Relaxed structures: amorphous Ge24P14Te33Se29

A learned potential made each cell by melting and quenching, and DFT then relaxed it at 0 K.

A cell of the glass, with its volume free (24 Ge, 14 P, 29 Se and 33 Te atoms), relaxed in r2SCAN+rVV10:
100
Lattice="14.5975 0 0 0 14.5975 0 0 0 14.5975" pbc="T T T"
Se 13.077 8.427 0.646
Se 14.53 5.257 0.896
Te 7.823 12.456 0.907
Ge 0.892 3.156 1.236
Te 9.653 2.002 1.366
Te 12.411 10.632 1.691
Se 8.862 9.26 1.811
Te 13.506 1.699 1.924
Te 0.396 13.772 1.932
P 3.849 12.45 2.035
P 6.408 14.222 2.005
P 2.858 14.488 2.137
P 3.907 4.917 2.193
Te 1.777 10.941 2.299
Te 2.525 6.989 2.664
Te 7.455 5.563 2.787
Se 2.59 3.234 2.931
Te 10.21 5.825 2.923
Ge 7.434 8.083 3.222
Se 5.363 9.288 3.611
P 6.301 13.315 3.961
Te 13.248 5.139 4.125
Te 11.567 9.515 4.121
P 7.869 11.732 4.209
P 4.29 12.315 4.233
Se 12.575 13.322 4.421
Se 6.39 2.487 4.592
P 14.43 7.315 4.724
Te 3.07 14.469 4.664
Se 10.084 1.569 5.083
P 1.892 6.476 5.07
P 6.548 10.271 5.292
Se 8.272 8.68 5.468
Ge 11.211 11.709 5.471
Te 10.907 5.125 5.623
Ge 6.452 0.376 5.709
Se 0.218 1.462 5.705
Se 5.409 6.071 5.877
Se 2.731 8.447 5.95
P 8.965 12.181 6.073
Te 1.056 11.647 6.219
Ge 8.807 14.526 6.253
Ge 5.594 3.812 6.424
Ge 13.193 14.554 6.393
Ge 7.797 6.34 6.632
P 13.509 7.947 6.633
Se 3.478 2.871 6.94
Ge 14.541 3.594 7.043
Ge 11.324 1.388 7.125
Ge 0.826 9.239 7.169
P 13.96 12.658 7.701
Te 4.846 14.587 7.765
Se 12.184 3.405 7.943
Te 4.634 10.352 7.898
Te 11.926 11.312 7.99
Se 9.596 0.419 8.448
Te 7.213 3.669 8.467
Te 13.726 6.356 8.584
Se 7.239 7.694 8.69
Te 6.159 12.409 8.873
Ge 2.974 3.66 9.159
Se 0.795 2.846 9.303
Te 3.506 6.21 9.451
Ge 6.091 5.803 9.581
Se 1.001 9.24 9.554
P 11.6 7.358 9.693
Ge 2.971 10.581 9.88
Ge 14.564 13.108 9.999
Se 10.381 5.421 10.066
Te 2.511 13.155 10.363
Te 13.021 0.537 10.507
Te 8.903 9.017 10.961
Te 4.225 2.622 11.206
Te 9.462 12.595 11.159
Se 13.456 11.41 11.273
Se 12.792 7.902 11.602
Ge 8.928 6.472 11.67
Ge 7.991 2.602 11.837
Ge 11.916 13.159 11.811
Se 6.665 5.746 11.885
Te 4.104 9.402 11.927
Se 10.453 2.081 11.976
Te 0.87 5.544 12.016
Te 6.423 0.313 12.124
Se 13.464 3.998 12.19
Ge 2.716 3.922 12.951
Te 1.743 8.885 13.234
Ge 8.412 13.805 13.221
Se 9.837 9.789 13.309
Ge 11.386 7.912 13.572
Ge 10.263 0.66 13.853
Se 1.786 2.017 13.955
Te 9.873 5.801 14.05
Se 6.272 10.909 14.128
Se 12.089 13.734 14.121
Ge 7.614 8.786 14.32
Te 1.136 11.407 14.259
Te 7.694 3.305 14.503
Ge 12.611 3.934 14.486
Se 4.246 5.043 14.524

A cell of the glass, with its volume free (24 Ge, 14 P, 29 Se and 33 Te atoms), relaxed in r2SCAN+rVV10:
100
Lattice="14.7715 0 0 0 14.7715 0 0 0 14.7715" pbc="T T T"
Ge 0.87 5.853 0.029
Se 11.248 9.657 0.049
Se 11.233 13.759 0.106
Se 4.38 1.877 0.404
Se 3.191 5.995 0.353
Ge 11.546 7.136 0.601
Se 8.393 11.895 0.567
P 12.912 0.323 0.839
Ge 5.997 0.187 0.929
P 10.43 2.677 0.866
Te 8.8 6.845 0.902
Se 13.758 11.303 1.19
Te 1.428 12.088 1.359
Te 4.777 12.651 1.392
Se 14.688 4.276 1.533
Ge 9.651 10.316 1.836
Se 4.235 9.122 2.242
Se 11.777 1.644 2.34
Se 5.832 4.893 2.374
Ge 3.063 7.054 2.491
Ge 4.867 2.712 2.582
P 8.45 8.504 2.757
Ge 13.182 12.931 2.957
Te 1.299 0.876 3.06
Te 6.861 1.103 3.185
Ge 13.964 6.014 3.208
Te 12.106 8.2 3.317
Se 1.014 7.719 3.424
Te 9.365 5.379 3.836
P 4.333 5.627 3.882
Te 11.128 11.132 3.906
Te 2.726 3.037 4.095
P 9.819 7.789 4.386
Ge 4.9 9.271 4.508
Te 0.411 11.87 4.531
Te 6.994 10.853 4.664
Te 9.488 13.409 4.692
Se 3.991 13.846 5.09
Ge 1.61 14.091 5.107
Se 5.442 7.04 5.209
Te 13.442 4.368 5.259
Se 6.97 3.067 6.04
Te 3.078 9.926 6.224
Se 12.51 0.13 6.347
Ge 8.885 4.532 6.305
Ge 4.221 12.179 6.732
P 6.524 11.886 6.869
Ge 10.883 13.233 6.873
Se 0.219 7.887 7.012
Te 12.088 10.941 7.137
Ge 13.521 6.002 7.216
Se 1.437 0.349 7.261
Te 3.479 4.54 7.622
Te 7.609 6.483 7.605
Ge 6.083 4.256 7.914
Te 10.483 3.205 7.976
Se 11.496 7.055 8.032
Ge 14.091 14.418 8.029
P 6.299 10.061 8.094
Te 8.684 9.836 8.757
Se 9.687 14.04 8.761
Te 14.002 11.956 8.918
Se 3.526 12.649 8.987
Te 0.052 4.751 9.092
Ge 1.084 7.124 9.119
Te 3.646 6.766 9.324
Te 5.086 1.135 9.377
Ge 10.599 5.325 9.419
Ge 5.324 11.306 9.859
Se 13.697 0.915 10.017
Ge 8.939 12.109 9.966
Te 2.736 2.345 10.15
Te 6.735 3.223 10.217
Te 8.271 6.034 10.485
Se 0.395 8.692 10.786
Se 6.856 12.851 10.831
P 12.079 4.901 11.139
Se 11.283 8.551 11.165
Te 4.393 9.405 11.424
Te 0.088 13.864 11.408
Te 10.25 1.16 11.731
Se 10.534 12.004 11.758
Te 2.301 0.597 12.277
P 11.951 6.751 12.365
Ge 14.284 7.181 12.392
Ge 10.675 3.596 12.478
Se 0.552 5.042 12.587
Se 7.698 9.359 12.705
Ge 10 9.876 12.714
Te 8.518 4.794 13.158
Te 1.66 11.602 13.33
P 3.748 10.273 13.691
Se 7.453 0.148 13.809
P 13.279 1.693 13.871
P 5.362 11.809 13.881
Ge 9.735 0.776 14.256
P 12.029 3.491 14.392
Te 0.86 2.281 14.559
Se 14.687 8.044 14.591
P 6.866 10.319 14.691

A cell of the glass, with its volume free (24 Ge, 14 P, 29 Se and 33 Te atoms), relaxed in r2SCAN+rVV10:
100
Lattice="14.5648 0 0 0 14.5648 0 0 0 14.5648" pbc="T T T"
Te 5.898 6.193 0.094
P 11.321 1.009 0.432
Te 1.018 4.016 0.426
Te 4.338 0.067 0.452
Te 4.214 8.808 0.637
Se 8.488 8.967 0.94
Se 0.634 8.214 1.018
Ge 7.926 12.62 1.219
Te 7.011 0.641 1.281
Se 2.971 11.049 1.544
Ge 13.057 7.54 1.704
Ge 7.659 6.936 1.875
Se 9.953 1.77 2.116
Te 10.349 12.348 2.086
Te 0.894 0.492 2.349
Se 9.398 5.412 2.312
P 3.833 2.332 2.4
Ge 1.378 9.761 2.695
Se 6.324 11.67 2.716
Ge 1.595 3.106 2.89
P 5.259 3.995 2.862
Se 11.559 8.942 2.885
Ge 4.452 7.67 2.979
Se 12.965 5.663 3.195
P 3.605 5.47 3.265
Se 14.254 11.266 3.4
Ge 10.872 6.778 3.623
Ge 10.139 14.414 3.565
P 4.524 0.917 3.917
Se 6.653 7.726 3.902
Te 2.623 13.877 4.224
Te 13.509 1.942 4.325
Te 2.732 8.685 4.688
Se 8.131 0.138 4.826
Ge 6.978 12.624 4.827
P 5.52 3.867 5.089
Te 12.225 14.206 5.103
P 4.112 5.594 5.451
Te 11.562 3.644 5.608
Se 7.538 4.037 5.66
Ge 14.136 10.483 5.677
P 4.531 2.019 5.842
Te 9.934 7.117 6.002
Se 14.035 8.119 5.995
Se 5.029 13.076 6.081
Se 2.162 4.637 6.234
Te 8.354 11.07 6.448
Se 11.972 11.042 6.521
P 2.523 2.415 6.718
Ge 11.874 8.655 6.83
Te 1.647 11.384 6.967
Ge 6.048 0.613 7.311
Te 6.233 9.537 7.266
Te 0.368 13.667 7.74
Se 10.001 0.821 7.904
Ge 11.376 2.774 7.993
Se 14.061 5.415 8.009
Se 2.743 7.813 8.502
Se 4.142 0.547 8.925
P 3.044 2.504 8.872
P 4.395 4.312 8.902
Te 7.434 3.095 9.021
Se 4.929 10.965 8.963
Se 13.389 2.054 9.061
Se 10.379 4.581 9.296
Te 11.574 8.488 9.415
Ge 12.358 5.968 9.597
Te 8.077 8.461 9.576
Ge 2.71 5.784 9.728
P 0.674 4.614 9.812
Ge 8.828 1.104 9.93
Ge 14.359 12.738 10.148
Ge 3.925 9.149 10.182
Se 7.565 13.737 10.22
Se 5.817 7.626 10.673
Se 12.087 13.182 10.688
Te 0.133 10.223 10.783
Ge 12.468 0.937 10.963
Te 5.742 4.039 11.025
Te 14.073 5.956 11.602
Te 1.373 14.321 11.629
Ge 5.898 0.39 11.685
P 10.372 1.678 11.687
Te 8.964 7.131 12.033
Te 2.53 10.731 12.075
Te 3.084 6.181 12.333
Ge 10.401 3.986 12.529
Te 14.052 1.665 12.904
Te 5.252 12.695 13.124
Ge 6.784 8.421 13.165
P 10.006 0.241 13.298
Te 3.162 3.519 13.267
Te 10.947 10.888 13.299
Te 8.099 11.724 13.31
Ge 7.804 1.178 13.37
Se 8.162 3.564 13.533
Ge 10.25 8.526 13.886
Te 1.478 12.755 13.958
Se 11.948 6.898 14.221
Se 12.008 3.075 14.32

A cell of the glass, with its volume free (24 Ge, 14 P, 29 Se and 33 Te atoms), relaxed in r2SCAN+rVV10:
100
Lattice="14.5052 0 0 0 14.5052 0 0 0 14.5052" pbc="T T T"
P 2.056 8.983 0.055
Se 1.053 3.327 0.631
Ge 10.428 0.927 0.671
Se 14.07 6.424 0.737
Ge 2.532 1.463 0.815
Te 4.025 7.826 1.023
P 11.319 9.598 0.981
Te 11.687 3.313 1.178
Ge 8.579 5.221 1.18
Se 9.933 11.228 1.191
Te 6.955 13.626 1.212
Ge 8.112 1.48 1.442
Ge 0.208 8.558 1.614
Te 1.212 13.914 1.645
Se 10.707 7.717 1.962
Se 13.225 10.4 1.983
Se 4.229 1.704 2.438
Te 11.79 0.244 2.85
Se 6.25 5.46 2.83
Te 2.522 6.161 2.769
Se 7.069 9.299 2.829
Te 3.726 11.362 3
Se 1.206 8.115 3.7
Se 7.367 1.627 3.768
Ge 10.012 9.037 4.061
Ge 6.924 7.348 4.21
Ge 5.435 10.03 4.437
Ge 6.381 3.673 4.481
Ge 3.255 1.626 4.634
Te 12.854 4.898 4.623
Te 0.678 2.052 4.68
Te 0.07 12.836 4.766
P 0.802 4.531 5.041
Te 10.397 1.18 5.112
Se 9.054 7.085 5.188
Ge 2.554 12.223 5.176
Se 4.934 7.871 5.427
Te 12.506 8.799 5.446
Te 8.06 12.912 5.359
Te 10.42 11.433 5.648
Se 4.324 3.497 5.698
Se 8.1 3.969 6.121
Te 4.025 14.179 6.158
Te 6.443 11.05 6.566
Se 2.271 10.442 6.713
Te 12.39 0.579 6.905
Ge 14.485 11.374 7.067
Ge 12.535 5.147 7.215
Ge 0.441 4.68 7.437
Te 11.805 7.605 7.814
P 6.902 4.747 7.877
Te 7.847 0.752 7.962
Te 11.381 12.657 7.987
Se 1.137 2.545 8.327
Se 3.921 5.816 8.287
Te 10.931 3.452 8.367
Te 1.575 6.79 8.432
P 8.3 6.171 8.744
Te 0.647 13.37 8.96
P 14.121 9.74 9.061
Ge 7.129 2.872 9.297
Se 5.872 8.766 9.474
Se 8.228 11.559 9.532
Se 4.899 2.339 9.919
P 9.797 5.084 9.953
P 12.275 10.338 9.978
Se 4.307 12.024 10.116
Ge 8.426 13.878 10.091
Ge 4.12 4.552 10.323
P 0.575 11.314 10.297
Ge 6.995 6.929 10.567
Ge 1.042 2.607 10.729
Ge 6.287 10.768 10.701
Se 10.547 14.365 11.024
Se 8.638 3.494 11.067
Ge 2.74 10.718 11.332
Se 13.272 6.615 11.428
Te 2.228 0.357 11.471
Se 3.383 8.394 11.467
Te 13.084 2.775 11.614
Se 2.147 4.5 11.62
P 0.048 8.448 11.621
P 13.263 11.548 11.555
Se 6.846 14.396 11.78
Se 5.503 5.644 11.922
Te 8.789 7.576 12.361
P 1.741 7.645 12.841
Te 10.374 12.617 12.979
P 13.679 9.876 13.072
Te 4.07 1.348 13.27
P 11.636 9.109 13.348
Te 6.57 10.584 13.259
Ge 7.755 12.905 13.386
Te 10.57 4.944 13.581
Ge 12.351 6.868 13.633
Te 2.445 11.355 13.899
Ge 13.658 2.3 14.148
Te 7.096 3.287 14.433
Te 13.571 14.179 14.435
Se 7.458 7.141 14.467

A cell of the glass, with its volume free (24 Ge, 14 P, 29 Se and 33 Te atoms), relaxed in r2SCAN+rVV10:
100
Lattice="14.5689 0 0 0 14.5689 0 0 0 14.5689" pbc="T T T"
Te 8.492 8.764 0.141
Te 5.871 7.913 0.386
Te 5.687 12.436 0.46
Se 11.842 14.097 0.824
Te 11.571 10.153 1.121
Te 10.984 4.102 1.201
Te 13.993 6.742 1.344
Se 1.236 3.296 1.438
P 13.989 10.762 1.44
Te 8.13 11.755 1.538
Se 6.962 4.591 1.607
P 0.976 14.149 1.787
Se 2.91 10.449 2.025
Ge 13.446 12.958 2.171
Te 4.675 1.52 2.269
Te 11.597 6.579 2.619
Se 2.716 6.843 2.638
Ge 4.806 13.559 2.645
Ge 8.927 3.843 2.739
Ge 0.916 5.207 2.877
Ge 2.519 12.635 2.896
Ge 1.066 1.58 3.106
P 14.072 9.545 3.344
Ge 1.82 8.927 3.511
Se 8.73 1.629 3.615
Se 6.098 8.864 3.647
Ge 7.252 10.937 3.853
Se 13.505 1.687 4.227
Se 12.43 12.759 4.322
Te 3.183 1.682 4.633
Se 5.968 12.796 4.646
Se 9.446 5.158 4.668
Te 9.635 10.418 4.887
Ge 14.211 11.303 4.941
P 7.095 2.102 5.131
Se 1.526 12.803 5.052
Ge 0.473 4.678 5.317
Se 5.688 5.701 5.538
P 14.122 7.661 5.65
Se 2.695 9.274 5.646
Ge 6.464 7.933 5.792
P 13.084 5.794 5.943
Ge 7.618 4.325 5.96
P 14.08 2.699 6.143
Se 2.335 5.454 6.482
P 12.526 8.836 6.538
P 7.806 0.793 6.742
Te 8.945 8.441 6.664
Ge 1.499 7.698 7.124
Te 1.245 1.288 7.225
Se 13.78 10.662 7.214
P 10.871 13.803 7.289
Se 9.896 1.332 7.533
Se 5.383 9.155 7.533
Se 4.498 2.552 7.65
Te 3.987 13.099 7.709
P 7.709 12.076 7.858
P 13.559 5.846 8.129
Ge 6.682 1.986 8.42
Te 8.05 4.246 8.548
Se 12.049 7.609 8.454
Ge 7.465 9.816 8.561
Te 12.928 14.206 8.61
Se 12.367 3.935 8.673
Ge 9.695 12.625 8.934
Se 11.019 10.667 9.186
Ge 6.071 13.06 9.228
Te 1.255 2.988 9.527
Te 2.677 9.301 9.458
Se 4.081 5.431 9.712
P 3.802 3.146 9.76
Te 2.502 13.695 9.948
Se 6.556 0.587 10.339
Te 0.131 9.254 10.494
Te 8.086 8.215 10.602
Te 11.358 4.72 10.949
Ge 3.261 11.431 10.965
Se 5.708 11.535 11.022
P 9.681 13.82 10.976
Ge 12.047 13.904 11.075
Ge 10.096 9.755 11.176
Ge 10.243 2.171 11.331
Te 1.165 5.423 11.794
Ge 4.846 5.409 11.988
Se 12.446 1.375 12.169
Se 7.173 4.772 12.204
Se 13.069 12.056 12.212
Te 11.824 8.255 12.435
Te 4.551 7.94 12.583
Te 9.168 11.976 12.599
Te 9.583 6.697 12.952
Te 13.346 5.148 13.141
Te 0.962 9.006 13.075
Te 3.372 3.633 13.225
Te 2.096 11.562 13.283
Se 5.432 1.867 13.65
Te 9.426 2 13.974
Ge 11.522 12.158 14.004
Te 1.293 0.359 14.128
Ge 7.182 3.317 14.126

A cell of the glass, with its volume free (24 Ge, 14 P, 29 Se and 33 Te atoms), relaxed in r2SCAN+rVV10:
100
Lattice="14.5557 0 0 0 14.5557 0 0 0 14.5557" pbc="T T T"
Te 6.43 14.062 0.226
P 12.709 7.601 0.386
Se 12.475 10.878 0.512
P 3.397 6.424 0.79
Se 8.416 2.798 0.897
Ge 7.354 9.398 1.224
Te 7.062 6.666 1.288
Se 10.545 13.971 1.419
Ge 8.369 0.499 1.555
Ge 3.22 2.662 1.606
Se 1.974 5.013 1.734
Se 10.651 5.249 1.668
Ge 3.856 9.984 1.806
Te 2.659 14.284 1.775
Te 13.82 2.592 1.876
Se 9.602 9.706 1.988
P 9.767 3.319 2.636
P 3.547 7.718 2.569
Se 1.946 11.076 2.665
Se 5.97 10.578 2.775
P 9.166 6.438 2.862
Se 5.263 2.655 3.091
Ge 0.765 0.894 3.228
P 1.536 7.444 3.586
Te 5.387 6.533 3.705
Se 8.05 0.769 3.967
P 8.491 4.633 4.011
Te 3.782 13.455 4.151
Se 13.153 6.825 4.303
Se 13.393 10.25 4.301
Te 13.763 13.708 4.323
Ge 1.172 9.642 4.42
Se 10.394 12.092 4.513
Ge 4.09 1.396 4.694
Ge 14.397 4.67 4.849
Se 1.851 2.213 4.933
Ge 9.961 14.381 5.044
Te 12.176 1.279 5.073
P 10.301 4.807 5.331
Te 9.203 8.477 5.436
Te 2.158 6.091 5.565
Ge 12.308 6.944 6.499
Te 5.203 9.317 6.517
Ge 13.71 10.483 6.644
P 9.837 3.117 6.67
Se 1.518 10.324 6.709
Se 5.145 1.367 6.81
P 9.995 6.503 6.754
Ge 10.509 11.999 6.912
Se 9.349 14.047 7.349
Te 13.629 4.937 7.628
Ge 9.154 10.027 7.609
Te 6.79 11.352 7.564
Se 12.747 12.422 7.641
Te 7.656 3.764 7.742
Te 6.102 7.182 7.915
Se 12.621 8.809 7.954
Se 1.686 14.086 8.153
Ge 11.5 3.522 8.342
Ge 3.422 1.165 8.477
Te 2.379 3.64 8.481
Te 12.594 1.304 9.118
Te 2.082 7.41 9.342
Se 3.801 11.16 9.706
Te 9.283 9.011 9.93
Ge 4.502 6.754 9.963
Te 4.954 4.149 10.095
Ge 6.685 10.139 10.139
Ge 8.599 3.657 10.167
Ge 2.147 12.853 10.177
Te 5.079 0.216 10.324
Se 10.722 4.711 10.263
Se 8.64 1.311 10.632
Ge 2.264 9.625 10.679
Te 0.191 11.158 10.725
Te 0.89 3.139 10.855
Ge 10.928 0.952 11.08
Te 13.303 7.176 11.144
Te 7.302 12.609 11.116
Se 7.094 4.652 11.662
Te 11.135 13.013 11.748
Se 5.22 7.663 12.095
P 12.218 9.142 12.133
Te 3.049 14.374 12.132
Te 2.417 4.362 12.755
Ge 3.296 8.94 12.803
Se 11.498 2.027 13.139
Te 9.149 6.774 13.059
Te 13.338 5.68 13.535
Se 7.208 10.089 13.577
Ge 8.273 12.389 13.635
P 10.929 8.24 13.711
Te 4.481 2.757 13.762
P 13.653 9.324 13.859
Ge 11.739 14.354 13.913
Te 0.563 1.656 14.125
Se 3.828 10.86 14.129
Se 1.857 7.662 14.211
P 10.289 10.266 14.448
Te 14.204 13.625 14.433
